Relaxed structures from a DFT study of an adlayer of Al(CH3) on Al/Ni-terminated NiAl(110)

They can include metastable forms and reference structures, such as a clean host or a free molecule. Learned potentials proposed many of the starting structures, and made any amorphous part.

A slab (Al36C4H12Ni32), relaxed in rev-vdW-DF2 with the first 32 atoms held:
84
Lattice="9.9787 0 0 -3.3262 9.408 0 0 0 25" pbc="T T F"
Ni 0 0 6
Al 2.495 0 6
Ni 4.989 0 6
Al 7.484 0 6
Al -0.832 2.352 6
Ni 1.663 2.352 6
Al 4.158 2.352 6
Ni 6.652 2.352 6
Ni -1.663 4.704 6
Al 0.832 4.704 6
Ni 3.326 4.704 6
Al 5.821 4.704 6
Al -2.495 7.056 6
Ni 0 7.056 6
Al 2.495 7.056 6
Ni 4.989 7.056 6
Al 0.832 1.176 8.037
Ni 3.326 1.176 8.037
Al 5.821 1.176 8.037
Ni 8.316 1.176 8.037
Ni 0 3.528 8.037
Al 2.495 3.528 8.037
Ni 4.989 3.528 8.037
Al 7.484 3.528 8.037
Al -0.832 5.88 8.037
Ni 1.663 5.88 8.037
Al 4.158 5.88 8.037
Ni 6.653 5.88 8.037
Ni -1.663 8.232 8.037
Al 0.832 8.232 8.037
Ni 3.326 8.232 8.037
Al 5.821 8.232 8.037
Al 4.158 2.352 10.036
Al 2.495 0.001 10.051
Ni 4.994 0 10.061
Al 7.478 0.009 10.065
Al -0.825 2.343 10.053
Ni 1.661 2.356 10.061
Ni 6.657 2.359 10.059
Ni -1.649 4.698 10.069
Al 0.842 4.702 10.063
Ni 3.332 4.712 10.059
Al 5.836 4.727 10.074
Ni -0.012 7.049 10.06
Al 7.465 7.029 10.078
Al 2.485 7.06 10.053
Ni 4.979 7.067 10.072
Ni 6.649 9.394 10.062
Ni 3.351 1.212 11.97
Ni 8.33 1.198 12.048
Ni 0.039 3.471 12.045
Ni 4.968 3.499 12.003
Ni 1.678 5.9 12.046
Ni -1.681 8.209 12.016
Ni 3.258 8.249 12.048
Al 0.895 1.118 12.136
Al 7.481 3.539 12.084
Al -0.768 5.825 12.142
Al 4.168 5.88 12.089
Al 0.753 8.273 12.134
Al 5.747 8.275 12.147
Al 5.829 1.196 12.201
Al 2.51 3.542 12.201
Ni 6.671 5.908 12.255
Al 9.125 2.373 13.954
Al 5.718 4.548 13.983
Al 2.509 7.041 13.953
Al -2.388 7.204 14.009
C -0.823 2.357 15.916
C 5.576 4.327 15.933
C 2.45 7.062 15.916
C -2.199 7.41 15.954
H 5.11 3.36 16.176
H -1.74 8.38 16.199
H -0.062 1.649 16.283
H 8.182 2.051 16.328
H -0.577 3.353 16.317
H 2.346 6.044 16.322
H 3.362 7.51 16.339
H 1.59 7.656 16.265
H 6.565 4.363 16.416
H 4.957 5.122 16.379
H -1.556 6.617 16.368
H 6.806 7.35 16.466

A slab (Al37C5H15Ni32), relaxed in rev-vdW-DF2 with the first 32 atoms held:
89
Lattice="9.9787 0 0 -3.3262 9.408 0 0 0 25" pbc="T T F"
Ni 0 0 6
Al 2.495 0 6
Ni 4.989 0 6
Al 7.484 0 6
Al -0.832 2.352 6
Ni 1.663 2.352 6
Al 4.158 2.352 6
Ni 6.652 2.352 6
Ni -1.663 4.704 6
Al 0.832 4.704 6
Ni 3.326 4.704 6
Al 5.821 4.704 6
Al -2.495 7.056 6
Ni 0 7.056 6
Al 2.495 7.056 6
Ni 4.989 7.056 6
Al 0.832 1.176 8.037
Ni 3.326 1.176 8.037
Al 5.821 1.176 8.037
Ni 8.316 1.176 8.037
Ni 0 3.528 8.037
Al 2.495 3.528 8.037
Ni 4.989 3.528 8.037
Al 7.484 3.528 8.037
Al -0.832 5.88 8.037
Ni 1.663 5.88 8.037
Al 4.158 5.88 8.037
Ni 6.653 5.88 8.037
Ni -1.663 8.232 8.037
Al 0.832 8.232 8.037
Ni 3.326 8.232 8.037
Al 5.821 8.232 8.037
Al 2.498 0 10.044
Ni 1.653 2.349 10.045
Al 4.153 2.355 10.036
Al 0.841 4.699 10.018
Ni -0.002 7.05 10.048
Ni 5.007 0.005 10.086
Al 7.479 0.011 10.126
Al 9.138 2.317 10.072
Ni 6.651 2.351 10.063
Ni -1.652 4.691 10.062
Ni 3.336 4.719 10.051
Al 5.837 4.729 10.066
Al 7.473 7.024 10.068
Al 2.503 7.085 10.073
Ni 4.985 7.074 10.066
Ni 6.645 9.387 10.067
Ni 3.328 1.207 11.964
Ni 0.076 3.508 11.983
Ni 4.961 3.535 11.998
Ni 1.657 5.849 11.981
Ni -1.659 8.198 12.002
Al 0.894 1.12 12.14
Al 7.491 3.53 12.069
Al -0.766 5.824 12.142
Al 4.156 5.894 12.089
Al 5.798 8.236 12.093
Al 0.748 8.263 12.134
Al 5.784 1.235 12.17
Al 2.516 3.535 12.195
Ni 6.692 5.871 12.248
Ni 8.366 1.226 12.263
Ni 3.209 8.241 12.259
Al -0.716 2.594 13.986
Al 5.717 4.545 13.984
Al 2.345 6.847 13.984
Al -2.407 7.22 13.998
Al 4.199 9.374 14.081
C -0.507 3.013 15.897
C 5.608 4.31 15.935
C 2.007 6.517 15.894
C -2.205 7.42 15.945
H -0.39 4.101 16.023
H 1.344 5.645 16.003
C 4.268 9.367 16.057
H 5.031 3.406 16.185
H -1.8 8.414 16.192
H 0.399 2.532 16.302
H -1.505 6.664 16.338
H 8.596 0.226 16.425
H 6.609 4.216 16.384
H 5.112 5.17 16.413
H 1.519 7.383 16.369
H 6.882 0.698 16.462
H 8.615 2.686 16.504
H 2.932 6.304 16.451
H 6.817 7.296 16.475
H 4.001 8.387 16.479

A slab (Al37C5H15Ni32), relaxed in rev-vdW-DF2 with the first 32 atoms held:
89
Lattice="9.9787 0 0 -3.3262 9.408 0 0 0 25" pbc="T T F"
Ni 0 0 6
Al 2.495 0 6
Ni 4.989 0 6
Al 7.484 0 6
Al -0.832 2.352 6
Ni 1.663 2.352 6
Al 4.158 2.352 6
Ni 6.652 2.352 6
Ni -1.663 4.704 6
Al 0.832 4.704 6
Ni 3.326 4.704 6
Al 5.821 4.704 6
Al -2.495 7.056 6
Ni 0 7.056 6
Al 2.495 7.056 6
Ni 4.989 7.056 6
Al 0.832 1.176 8.037
Ni 3.326 1.176 8.037
Al 5.821 1.176 8.037
Ni 8.316 1.176 8.037
Ni 0 3.528 8.037
Al 2.495 3.528 8.037
Ni 4.989 3.528 8.037
Al 7.484 3.528 8.037
Al -0.832 5.88 8.037
Ni 1.663 5.88 8.037
Al 4.158 5.88 8.037
Ni 6.653 5.88 8.037
Ni -1.663 8.232 8.037
Al 0.832 8.232 8.037
Ni 3.326 8.232 8.037
Al 5.821 8.232 8.037
Al -0.829 2.352 10.044
Al 0.827 4.707 10.036
Ni 8.305 4.701 10.045
Al -2.485 7.051 10.018
Ni 0.01 7.071 10.05
Ni 6.651 9.402 10.048
Al 2.503 0.029 10.073
Ni 4.985 0.019 10.065
Ni 6.645 2.331 10.068
Ni 1.681 2.357 10.086
Al 4.152 2.364 10.126
Ni 3.325 4.704 10.065
Al 5.812 4.668 10.073
Ni 5 7.042 10.063
Al 2.511 7.081 10.066
Al 4.147 9.376 10.068
Ni 8.32 1.141 12.002
Ni 0.002 3.559 11.964
Ni 1.636 5.886 11.997
Ni 6.728 5.86 11.984
Ni -1.669 8.201 11.981
Al 0.749 1.206 12.135
Al 5.799 1.179 12.095
Al 7.547 3.471 12.139
Al 4.164 5.882 12.074
Al 0.829 8.247 12.085
Al 5.888 8.175 12.14
Al 2.458 3.587 12.171
Al -0.81 5.888 12.194
Ni 3.366 8.222 12.249
Ni 3.209 1.185 12.257
Ni 5.04 3.578 12.263
Al 7.58 0.16 13.999
Al 5.941 4.942 13.987
Al 2.377 6.906 13.984
Al -0.976 9.197 13.983
Al 4.198 2.319 14.081
C 7.791 0.348 15.945
C 6.159 5.349 15.899
C 2.231 6.688 15.935
C -1.294 8.863 15.895
H 6.304 6.433 16.029
H -1.989 8.016 16.008
C 4.262 2.303 16.057
H 8.397 1.236 16.184
H 1.421 5.986 16.187
H 7.053 4.844 16.301
H 1.587 0.333 16.39
H 5.249 2.613 16.431
H 3.169 6.297 16.361
H 2.02 7.648 16.433
H -0.367 8.606 16.43
H 4.974 8.874 16.368
H 6.821 0.448 16.455
H 4.038 1.31 16.471
H 3.515 3.006 16.463
H 5.296 5.041 16.506

A slab (Al37C5H15Ni32), relaxed in rev-vdW-DF2 with the first 32 atoms held:
89
Lattice="9.9787 0 0 -3.3262 9.408 0 0 0 25" pbc="T T F"
Ni 0 0 6
Al 2.495 0 6
Ni 4.989 0 6
Al 7.484 0 6
Al -0.832 2.352 6
Ni 1.663 2.352 6
Al 4.158 2.352 6
Ni 6.652 2.352 6
Ni -1.663 4.704 6
Al 0.832 4.704 6
Ni 3.326 4.704 6
Al 5.821 4.704 6
Al -2.495 7.056 6
Ni 0 7.056 6
Al 2.495 7.056 6
Ni 4.989 7.056 6
Al 0.832 1.176 8.037
Ni 3.326 1.176 8.037
Al 5.821 1.176 8.037
Ni 8.316 1.176 8.037
Ni 0 3.528 8.037
Al 2.495 3.528 8.037
Ni 4.989 3.528 8.037
Al 7.484 3.528 8.037
Al -0.832 5.88 8.037
Ni 1.663 5.88 8.037
Al 4.158 5.88 8.037
Ni 6.653 5.88 8.037
Ni -1.663 8.232 8.037
Al 0.832 8.232 8.037
Ni 3.326 8.232 8.037
Al 5.821 8.232 8.037
Ni 6.642 2.338 10.05
Al 9.143 2.356 10.036
Ni -1.664 4.715 10.045
Al 0.833 4.701 10.044
Ni 3.332 4.707 10.048
Al 5.829 4.697 10.019
Ni 0 0.001 10.065
Al 2.482 0.001 10.125
Ni 1.665 2.334 10.086
Al 4.133 2.335 10.073
Al -2.464 7.077 10.073
Ni 0.018 7.07 10.067
Al 2.521 7.077 10.068
Ni 5.006 7.051 10.063
Ni 1.644 9.406 10.065
Al 4.14 9.385 10.066
Ni 8.3 1.2 11.997
Ni -0.029 3.516 11.964
Ni 5.017 3.544 11.981
Ni 6.697 5.816 11.985
Ni 1.697 5.888 12.002
Al 5.806 1.173 12.085
Al 2.439 3.596 12.135
Al -0.757 5.839 12.139
Al 4.234 5.836 12.141
Al 5.821 8.225 12.074
Al 0.822 8.251 12.094
Al 0.764 1.191 12.17
Al 7.484 3.505 12.194
Ni 3.349 8.197 12.249
Ni 3.278 1.284 12.257
Ni -1.693 8.168 12.262
Al 7.586 0.161 13.984
Al 4.308 2.558 13.983
Al 2.375 6.913 13.999
Al 7.301 6.864 13.987
Al -0.787 9.382 14.08
C 7.741 0.371 15.935
C 4.514 2.969 15.896
C 6.996 6.528 15.901
C 2.264 6.654 15.946
H 5.058 3.92 16.01
H 6.041 5.995 16.034
C -0.752 9.33 16.056
H 8.145 1.364 16.187
H 1.633 5.784 16.184
H 7.794 5.888 16.312
H 6.764 0.263 16.431
H 5.088 2.193 16.426
H 3.538 3.07 16.395
H 3.265 6.476 16.372
H -0.734 8.296 16.433
H 5.086 9.018 16.364
H 1.672 0.409 16.462
H 3.447 0.449 16.468
H 6.962 7.45 16.499
H 1.839 7.535 16.451

A slab (Al37C5H15Ni32), relaxed in rev-vdW-DF2 with the first 32 atoms held:
89
Lattice="9.9787 0 0 -3.3262 9.408 0 0 0 25" pbc="T T F"
Ni 0 0 6
Al 2.495 0 6
Ni 4.989 0 6
Al 7.484 0 6
Al -0.832 2.352 6
Ni 1.663 2.352 6
Al 4.158 2.352 6
Ni 6.652 2.352 6
Ni -1.663 4.704 6
Al 0.832 4.704 6
Ni 3.326 4.704 6
Al 5.821 4.704 6
Al -2.495 7.056 6
Ni 0 7.056 6
Al 2.495 7.056 6
Ni 4.989 7.056 6
Al 0.832 1.176 8.037
Ni 3.326 1.176 8.037
Al 5.821 1.176 8.037
Ni 8.316 1.176 8.037
Ni 0 3.528 8.037
Al 2.495 3.528 8.037
Ni 4.989 3.528 8.037
Al 7.484 3.528 8.037
Al -0.832 5.88 8.037
Ni 1.663 5.88 8.037
Al 4.158 5.88 8.037
Ni 6.653 5.88 8.037
Ni -1.663 8.232 8.037
Al 0.832 8.232 8.037
Ni 3.326 8.232 8.037
Al 5.821 8.232 8.037
Al 2.495 -0.001 10.046
Al 0.833 4.705 10.011
Al 5.822 4.705 10.047
Ni 4.997 0.011 10.074
Al 7.484 0.001 10.133
Ni 6.645 2.342 10.073
Al 9.129 2.324 10.072
Ni 1.657 2.35 10.054
Al 4.151 2.356 10.056
Ni 3.327 4.711 10.055
Ni 8.317 4.697 10.057
Al -2.488 7.05 10.057
Ni 0.007 7.057 10.057
Al 2.514 7.083 10.073
Ni 4.999 7.07 10.079
Ni 6.643 9.394 10.077
Ni 3.298 1.182 12.041
Ni 0.032 3.573 11.974
Ni 4.975 3.551 12.038
Ni 1.632 5.835 11.979
Ni 6.67 5.856 12.043
Ni -1.636 8.222 12.039
Al 0.829 1.182 12.08
Al 7.497 3.523 12.088
Al 4.149 5.882 12.083
Al 0.841 8.221 12.087
Al 5.765 1.216 12.15
Al 2.493 3.529 12.197
Al -0.828 5.878 12.202
Al 5.874 8.195 12.172
Ni 8.331 1.192 12.272
Ni 3.32 8.218 12.27
Al 5.816 4.701 13.948
Al -0.832 9.401 13.947
Al -0.659 2.553 13.976
Al 2.361 6.837 13.978
Al 7.446 0.029 14.113
C -0.299 2.942 15.873
C 5.823 4.682 15.914
C 2.127 6.432 15.89
C -0.805 9.377 15.913
H 0.784 3.099 16.004
H 1.629 5.456 15.998
C 7.361 0.119 16.085
H -0.805 3.872 16.178
H 3.454 0.413 16.296
H 1.68 0.543 16.331
H 6.582 3.982 16.298
H 4.845 4.369 16.31
H 6.053 5.681 16.318
H -0.875 8.346 16.293
H 7.17 1.152 16.416
H 3.091 6.386 16.419
H 1.502 7.186 16.393
H 3.243 8.887 16.497
H 4.991 9.208 16.533
H -0.614 2.142 16.558

A slab (Al38C6H18Ni32), relaxed in rev-vdW-DF2 with the first 32 atoms held:
94
Lattice="9.9787 0 0 -3.3262 9.408 0 0 0 25" pbc="T T F"
Ni 0 0 6
Al 2.495 0 6
Ni 4.989 0 6
Al 7.484 0 6
Al -0.832 2.352 6
Ni 1.663 2.352 6
Al 4.158 2.352 6
Ni 6.652 2.352 6
Ni -1.663 4.704 6
Al 0.832 4.704 6
Ni 3.326 4.704 6
Al 5.821 4.704 6
Al -2.495 7.056 6
Ni 0 7.056 6
Al 2.495 7.056 6
Ni 4.989 7.056 6
Al 0.832 1.176 8.037
Ni 3.326 1.176 8.037
Al 5.821 1.176 8.037
Ni 8.316 1.176 8.037
Ni 0 3.528 8.037
Al 2.495 3.528 8.037
Ni 4.989 3.528 8.037
Al 7.484 3.528 8.037
Al -0.832 5.88 8.037
Ni 1.663 5.88 8.037
Al 4.158 5.88 8.037
Ni 6.653 5.88 8.037
Ni -1.663 8.232 8.037
Al 0.832 8.232 8.037
Ni 3.326 8.232 8.037
Al 5.821 8.232 8.037
Al 0.825 4.709 10.012
Ni 8.307 4.692 10.044
Al -2.489 7.052 10.013
Ni 0.008 7.068 10.044
Al 2.512 0.024 10.064
Ni 5.002 0.021 10.08
Ni 6.637 2.333 10.081
Al 9.127 2.326 10.064
Ni 1.665 2.356 10.065
Al 4.149 2.359 10.116
Ni 3.324 4.701 10.066
Al 5.804 4.68 10.064
Al 2.512 7.083 10.064
Ni 4.993 7.065 10.074
Al 4.164 9.404 10.119
Ni 6.645 9.401 10.074
Ni -0.008 3.573 11.973
Ni 1.618 5.872 11.973
Ni 6.697 5.892 11.976
Ni -1.66 8.186 11.975
Al 0.835 1.174 12.076
Al 5.812 1.182 12.119
Al 7.489 3.528 12.084
Al 2.432 3.572 12.142
Al 4.161 5.878 12.077
Al 0.833 8.227 12.083
Ni 4.98 3.573 12.25
Al -0.831 5.88 12.196
Al 5.878 8.192 12.172
Ni 3.28 1.17 12.251
Ni 8.361 1.178 12.253
Ni 3.339 8.189 12.253
Al -0.676 2.547 13.975
Al 5.984 4.892 13.975
Al 2.361 6.847 13.975
Al -0.954 9.192 13.975
Al 7.443 0.029 14.097
Al 4.112 2.385 14.094
C -0.331 2.86 15.889
C 6.264 5.232 15.895
C 2.172 6.428 15.891
C -1.184 8.814 15.895
H 0.588 3.456 16.001
H 1.866 5.376 16.008
H 7.159 5.859 16.032
H -1.447 7.753 16.032
C 7.356 0.093 16.072
C 3.96 2.494 16.063
H 1.331 0.012 16.329
H 5.409 5.766 16.339
H 7.436 1.124 16.449
H 2.999 2.086 16.41
H -1.152 3.428 16.355
H 4.028 3.536 16.409
H 3.109 6.577 16.45
H 1.397 7.053 16.361
H -0.205 1.925 16.455
H 6.406 4.301 16.465
H 4.86 8.923 16.512
H -0.27 9.02 16.472
H 3.091 9.071 16.452
H 4.763 1.925 16.559

A slab (Al38C6H18Ni32), relaxed in rev-vdW-DF2 with the first 32 atoms held:
94
Lattice="9.9787 0 0 -3.3262 9.408 0 0 0 25" pbc="T T F"
Ni 0 0 6
Al 2.495 0 6
Ni 4.989 0 6
Al 7.484 0 6
Al -0.832 2.352 6
Ni 1.663 2.352 6
Al 4.158 2.352 6
Ni 6.652 2.352 6
Ni -1.663 4.704 6
Al 0.832 4.704 6
Ni 3.326 4.704 6
Al 5.821 4.704 6
Al -2.495 7.056 6
Ni 0 7.056 6
Al 2.495 7.056 6
Ni 4.989 7.056 6
Al 0.832 1.176 8.037
Ni 3.326 1.176 8.037
Al 5.821 1.176 8.037
Ni 8.316 1.176 8.037
Ni 0 3.528 8.037
Al 2.495 3.528 8.037
Ni 4.989 3.528 8.037
Al 7.484 3.528 8.037
Al -0.832 5.88 8.037
Ni 1.663 5.88 8.037
Al 4.158 5.88 8.037
Ni 6.653 5.88 8.037
Ni -1.663 8.232 8.037
Al 0.832 8.232 8.037
Ni 3.326 8.232 8.037
Al 5.821 8.232 8.037
Ni -1.663 4.704 10.038
Al 0.833 4.705 10.018
Ni 3.327 4.704 10.044
Al 5.82 4.702 10.017
Ni 0 0 10.075
Al 2.495 0.001 10.109
Ni 4.99 0 10.085
Ni 1.655 2.339 10.073
Al 4.135 2.33 10.065
Ni 6.643 2.334 10.075
Al 9.124 2.331 10.062
Al -2.47 7.077 10.062
Ni 0.01 7.073 10.075
Al 2.519 7.077 10.065
Ni 4.998 7.069 10.073
Al 4.158 9.407 10.109
Ni -0.011 3.543 11.975
Ni 4.976 3.542 11.98
Ni 1.677 5.866 11.98
Ni 6.665 5.864 11.975
Al 0.84 1.168 12.095
Al 5.839 1.161 12.108
Al 2.439 3.576 12.138
Al 7.427 3.577 12.127
Al -0.773 5.83 12.127
Al 4.215 5.831 12.137
Al 0.815 8.246 12.108
Al 5.814 8.239 12.095
Ni 3.342 1.262 12.249
Ni 8.329 1.264 12.245
Ni -1.675 8.144 12.245
Ni 3.312 8.145 12.249
Al 4.321 2.544 13.991
Al -0.689 2.565 13.987
Al 7.343 6.842 13.987
Al 2.335 6.861 13.991
Al 2.458 0.022 14.069
Al 4.196 9.385 14.069
C 4.571 2.893 15.913
C -0.521 2.971 15.905
C 7.177 6.432 15.905
C 2.093 6.504 15.912
C 2.35 0.069 16.046
H -0.09 3.976 16.034
H 6.75 5.425 16.031
C 4.313 9.34 16.045
H 5.41 3.59 16.062
H 1.259 5.801 16.061
H 3.669 3.357 16.346
H 2.999 6.044 16.34
H 8.624 0.281 16.392
H 2.488 1.086 16.439
H 0.134 2.253 16.423
H 8.478 2.954 16.407
H -1.822 6.453 16.407
H 6.518 7.146 16.424
H 4.152 8.328 16.443
H -1.949 9.104 16.401
H 6.882 0.594 16.498
H 4.781 1.975 16.483
H 1.88 7.418 16.487
H -0.199 8.837 16.495

A slab (Al38C6H18Ni32), relaxed in rev-vdW-DF2 with the first 32 atoms held:
94
Lattice="9.9787 0 0 -3.3262 9.408 0 0 0 25" pbc="T T F"
Ni 0 0 6
Al 2.495 0 6
Ni 4.989 0 6
Al 7.484 0 6
Al -0.832 2.352 6
Ni 1.663 2.352 6
Al 4.158 2.352 6
Ni 6.652 2.352 6
Ni -1.663 4.704 6
Al 0.832 4.704 6
Ni 3.326 4.704 6
Al 5.821 4.704 6
Al -2.495 7.056 6
Ni 0 7.056 6
Al 2.495 7.056 6
Ni 4.989 7.056 6
Al 0.832 1.176 8.037
Ni 3.326 1.176 8.037
Al 5.821 1.176 8.037
Ni 8.316 1.176 8.037
Ni 0 3.528 8.037
Al 2.495 3.528 8.037
Ni 4.989 3.528 8.037
Al 7.484 3.528 8.037
Al -0.832 5.88 8.037
Ni 1.663 5.88 8.037
Al 4.158 5.88 8.037
Ni 6.653 5.88 8.037
Ni -1.663 8.232 8.037
Al 0.832 8.232 8.037
Ni 3.326 8.232 8.037
Al 5.821 8.232 8.037
Ni -1.664 4.705 10.043
Al 0.83 4.704 10.018
Ni 3.325 4.705 10.04
Al 5.821 4.706 10.017
Al 2.493 -0.001 10.109
Al 7.482 0 10.108
Ni 1.654 2.337 10.073
Al 4.134 2.332 10.061
Ni 6.644 2.339 10.071
Al 9.123 2.332 10.063
Al -2.471 7.078 10.066
Ni 0.009 7.071 10.076
Al 2.518 7.077 10.064
Ni 4.999 7.073 10.076
Ni 1.66 9.406 10.078
Ni 6.65 9.407 10.082
Ni -0.014 3.544 11.98
Ni 4.976 3.545 11.974
Ni 1.674 5.865 11.976
Ni 6.665 5.866 11.979
Al 0.844 1.165 12.096
Al 5.83 1.167 12.088
Al 2.438 3.577 12.135
Al 7.427 3.576 12.137
Al -0.775 5.831 12.135
Al 4.215 5.83 12.13
Al 0.818 8.244 12.107
Al 5.803 8.246 12.111
Ni 3.339 1.264 12.243
Ni 8.328 1.262 12.244
Ni -1.68 8.145 12.255
Ni 3.31 8.143 12.251
Al -0.665 2.538 13.989
Al 4.326 2.545 13.986
Al 2.354 6.838 13.989
Al 7.332 6.849 13.993
Al 2.482 0.012 14.071
Al 7.44 0.028 14.069
C -0.419 2.876 15.913
C 4.568 2.918 15.902
C 2.156 6.425 15.904
C 7.097 6.46 15.908
C 7.358 0.103 16.047
H 5.413 3.61 16.042
H 1.682 5.437 16.018
H 6.418 5.602 16.031
C 2.521 0.068 16.05
H 0.435 3.553 16.069
H 3.668 3.399 16.322
H 8.667 3.359 16.343
H 2.233 1.064 16.421
H 7.308 1.142 16.404
H -1.92 6.205 16.383
H 3.131 6.399 16.414
H 1.523 7.16 16.424
H 3.156 8.974 16.442
H 0.216 9.275 16.416
H -0.232 1.951 16.48
H 4.768 2.01 16.489
H 6.666 7.31 16.459
H -1.475 8.735 16.509
H 4.929 9.051 16.493

A slab (Al38C6H18Ni32), relaxed in rev-vdW-DF2 with the first 32 atoms held:
94
Lattice="9.9787 0 0 -3.3262 9.408 0 0 0 25" pbc="T T F"
Ni 0 0 6
Al 2.495 0 6
Ni 4.989 0 6
Al 7.484 0 6
Al -0.832 2.352 6
Ni 1.663 2.352 6
Al 4.158 2.352 6
Ni 6.652 2.352 6
Ni -1.663 4.704 6
Al 0.832 4.704 6
Ni 3.326 4.704 6
Al 5.821 4.704 6
Al -2.495 7.056 6
Ni 0 7.056 6
Al 2.495 7.056 6
Ni 4.989 7.056 6
Al 0.832 1.176 8.037
Ni 3.326 1.176 8.037
Al 5.821 1.176 8.037
Ni 8.316 1.176 8.037
Ni 0 3.528 8.037
Al 2.495 3.528 8.037
Ni 4.989 3.528 8.037
Al 7.484 3.528 8.037
Al -0.832 5.88 8.037
Ni 1.663 5.88 8.037
Al 4.158 5.88 8.037
Ni 6.653 5.88 8.037
Ni -1.663 8.232 8.037
Al 0.832 8.232 8.037
Ni 3.326 8.232 8.037
Al 5.821 8.232 8.037
Ni 6.644 2.34 10.048
Al 9.141 2.358 10.012
Ni -1.655 4.716 10.047
Al 5.827 4.698 10.012
Ni 0.007 0.009 10.066
Al 2.488 0.005 10.117
Ni 1.659 2.345 10.072
Al 4.141 2.327 10.065
Al 0.849 4.729 10.065
Ni 3.33 4.711 10.072
Ni 4.982 7.047 10.066
Al -2.477 7.08 10.063
Ni 0.012 7.073 10.078
Al 2.502 7.051 10.117
Ni 1.651 9.391 10.078
Al 4.14 9.383 10.063
Ni 8.31 1.225 11.972
Ni -0.045 3.517 11.977
Ni 5.035 3.538 11.978
Ni 6.658 5.831 11.972
Al 5.825 1.176 12.095
Al 2.495 3.528 12.073
Al -0.836 5.879 12.094
Al 0.832 8.232 12.103
Al 5.821 8.232 12.056
Al 0.774 1.215 12.166
Al 7.484 3.528 12.201
Al 4.215 5.84 12.166
Ni 3.316 1.22 12.251
Ni 1.673 5.835 12.252
Ni -1.713 8.228 12.251
Ni 3.376 8.236 12.252
Al 7.665 0.182 13.973
Al 4.289 2.561 13.977
Al 0.698 4.494 13.977
Al 7.304 6.873 13.973
Al 2.454 7.085 14.095
Al -0.791 9.376 14.094
C 8.063 0.481 15.879
C 4.511 2.939 15.897
C 0.466 4.111 15.895
C 6.908 6.579 15.88
H 9.058 0.948 15.966
H -0.062 3.153 16.022
H 5.011 3.911 16.03
H 5.946 6.049 15.968
C 2.417 7.128 16.071
C -0.746 9.335 16.07
H 7.336 1.168 16.34
H 5.136 2.174 16.386
H 3.548 2.968 16.429
H 1.429 4.05 16.426
H -0.135 4.89 16.39
H 7.675 5.952 16.362
H 6.834 7.52 16.445
H 3.516 0.348 16.466
H 1.748 0.523 16.483
H 3.28 6.576 16.48
H 1.506 6.664 16.475
H 2.47 8.158 16.455
H -0.846 8.311 16.459
H 4.743 8.958 16.463

A slab (Al39C7H21Ni32), relaxed in rev-vdW-DF2 with the first 32 atoms held:
99
Lattice="9.9787 0 0 -3.3262 9.408 0 0 0 25" pbc="T T F"
Ni 0 0 6
Al 2.495 0 6
Ni 4.989 0 6
Al 7.484 0 6
Al -0.832 2.352 6
Ni 1.663 2.352 6
Al 4.158 2.352 6
Ni 6.652 2.352 6
Ni -1.663 4.704 6
Al 0.832 4.704 6
Ni 3.326 4.704 6
Al 5.821 4.704 6
Al -2.495 7.056 6
Ni 0 7.056 6
Al 2.495 7.056 6
Ni 4.989 7.056 6
Al 0.832 1.176 8.037
Ni 3.326 1.176 8.037
Al 5.821 1.176 8.037
Ni 8.316 1.176 8.037
Ni 0 3.528 8.037
Al 2.495 3.528 8.037
Ni 4.989 3.528 8.037
Al 7.484 3.528 8.037
Al -0.832 5.88 8.037
Ni 1.663 5.88 8.037
Al 4.158 5.88 8.037
Ni 6.653 5.88 8.037
Ni -1.663 8.232 8.037
Al 0.832 8.232 8.037
Ni 3.326 8.232 8.037
Al 5.821 8.232 8.037
Al 9.145 2.353 10.006
Ni 0.011 0.001 10.064
Al 2.492 0.002 10.088
Ni 4.988 0.002 10.07
Ni 1.666 2.342 10.064
Ni 6.634 2.346 10.058
Al 4.154 2.352 10.086
Ni -1.663 4.724 10.058
Al 0.849 4.726 10.052
Ni 3.342 4.714 10.071
Al 5.829 4.698 10.091
Ni 4.985 7.037 10.071
Al -2.496 7.06 10.086
Ni -0.002 7.057 10.07
Al 2.498 7.053 10.095
Al 4.142 9.385 10.052
Ni 8.325 1.191 11.966
Ni -0.011 3.514 11.965
Al 2.479 3.534 12.045
Al 0.862 8.21 12.049
Al 5.81 8.245 12.045
Al 5.8 1.19 12.11
Al 7.551 3.481 12.087
Al -0.851 5.895 12.109
Al 4.167 5.873 12.113
Al 0.78 1.213 12.184
Ni 3.286 1.173 12.19
Ni 5.02 3.522 12.199
Ni 1.631 5.841 12.23
Ni 6.668 5.854 12.2
Ni -1.673 8.271 12.19
Ni 3.351 8.274 12.23
Al 7.634 0.192 13.97
Al 0.699 4.498 13.97
Al 3.969 2.477 14.051
Al 5.989 4.585 14.07
Al 2.509 7.045 14.068
Al 7.304 7.193 14.052
Al -0.614 9.255 14.063
C 7.687 0.654 15.886
C 0.273 4.292 15.884
H 8.31 1.549 16.039
C 3.572 2.727 15.981
H -0.381 3.419 16.03
C 6.411 4.288 15.983
C 2.769 6.862 16.023
C 6.941 7.484 15.982
C -0.119 8.907 15.955
H 2.587 2.306 16.229
H 6.401 3.213 16.209
H 3.56 3.797 16.237
H 7.414 4.67 16.214
H 3.674 6.253 16.199
H 5.933 7.13 16.245
H -0.126 7.827 16.164
H -2.979 8.555 16.227
H 0.892 9.286 16.166
H 6.673 0.884 16.253
H -0.265 5.18 16.256
H 1.166 4.159 16.509
H 1.93 6.355 16.517
H 2.921 7.828 16.522
H 4.765 9.253 16.509
H 4.315 2.24 16.631
H -2.322 6.957 16.63
H 5.702 4.779 16.665
H -0.808 9.387 16.666
